Relaxed structures: Ni(111) on La-ended La2SiO5(010) (X1 oxyorthosilicate structure)

The metal film is strained to fit the substrate, and the learned potential PET-MAD placed it. DFT then relaxed the substrate's upper half and the film's two nearest planes, with the rest of the film rigid.

The substrate's slab alone (16 La, 40 O and 8 Si atoms), relaxed in r2SCAN+rVV10:
64
Lattice="7.0313 0 0 2.9526 8.806 0 0 0 33.5132" pbc="T T F"
O 2.617 0.568 5.5
O 3.69 7.233 5.8
O 7.977 7.459 6.141
Si 4.414 8.622 6.276
O 2.102 5.086 6.354
La 6.723 4.484 6.644
Si 2.289 6.706 6.583
O 7.289 0.803 6.786
La 4.588 0.858 6.802
O 4.977 3.192 6.811
O 5.32 8.224 7.728
O 2.571 6.842 8.183
La 3.194 4.381 8.369
O 5.388 5.584 8.367
O 7.787 3.578 8.479
O 3.207 1.915 8.947
Si 5.433 7.104 8.93
La 0.941 1.282 8.968
O 5.58 0.983 9.232
O 6.78 7.083 9.864
O 4.339 7.59 10.015
Si 4.402 1.766 10.079
O 4.752 3.325 10.448
La 6.888 4.609 10.467
O 2.148 5.282 10.501
La 9.002 7.651 10.564
O 0.614 0.857 11.379
O 4.041 0.889 11.376
La 5.482 7.832 12.122
O 8.11 3.354 12.267
La 3.38 4.519 12.341
O 5.646 5.406 12.32
Si 0.895 1.774 12.667
O 3.283 6.984 12.775
O 7.831 7.571 12.915
O 2.147 1.179 13.518
O 6.706 1.792 13.766
Si 9.061 7.005 13.836
O 4.338 3.321 14.171
La 4.503 0.957 14.342
La 6.569 4.299 14.269
O 1.845 5.434 14.259
O 5.835 7.912 15.052
O 9.223 7.978 15.122
La 0.997 0.975 15.729
O 5.125 5.47 15.907
O 7.823 3.319 16.047
La 3.049 4.144 16.075
Si 5.516 6.99 16.335
O 3.269 1.676 16.451
O 5.813 1.266 16.901
O 4.33 7.793 17.196
O 6.694 6.799 17.457
Si 4.403 1.666 17.665
O 2.128 5.362 17.801
La 8.902 7.662 17.831
O 4.443 3.22 18.178
La 6.877 4.27 18.257
O 4.141 0.523 18.777
La 5.297 7.689 19.444
O 5.493 5.557 19.736
O 3.088 7.181 19.732
O 1.265 3.601 19.755
La 3.172 4.736 19.773

The strained film alone (48 Ni atoms), relaxed in r2SCAN+rVV10:
48
Lattice="7.0313 0 0 2.9526 8.806 0 0 0 33.5132" pbc="T T F"
Ni 1.412 0.44 22.081
Ni 3.756 0.44 22.081
Ni 6.1 0.44 22.081
Ni 2.736 2.642 22.081
Ni 5.08 2.642 22.081
Ni 7.424 2.642 22.081
Ni 1.717 4.843 22.081
Ni 4.06 4.843 22.081
Ni 6.404 4.843 22.081
Ni 3.041 7.045 22.081
Ni 5.384 7.045 22.081
Ni 7.728 7.045 22.081
Ni 2.59 1.232 24.061
Ni 4.934 1.232 24.061
Ni 7.277 1.232 24.061
Ni 1.57 3.434 24.061
Ni 3.914 3.434 24.061
Ni 6.258 3.434 24.061
Ni 2.894 5.635 24.061
Ni 5.238 5.635 24.061
Ni 7.582 5.635 24.061
Ni 4.218 7.837 24.061
Ni 6.562 7.837 24.061
Ni 8.906 7.837 24.061
Ni 1.427 2.021 26.047
Ni 3.771 2.021 26.047
Ni 6.115 2.021 26.047
Ni 2.751 4.222 26.047
Ni 5.095 4.222 26.047
Ni 7.439 4.222 26.047
Ni 4.076 6.424 26.047
Ni 6.419 6.424 26.047
Ni 8.763 6.424 26.047
Ni 3.056 8.626 26.047
Ni 5.4 8.626 26.047
Ni 7.744 8.626 26.047
Ni 1.326 0.553 28.049
Ni 3.67 0.553 28.049
Ni 6.013 0.553 28.049
Ni 2.65 2.755 28.049
Ni 4.994 2.755 28.049
Ni 7.338 2.755 28.049
Ni 3.974 4.956 28.049
Ni 6.318 4.956 28.049
Ni 8.662 4.956 28.049
Ni 2.954 7.158 28.049
Ni 5.298 7.158 28.049
Ni 7.642 7.158 28.049
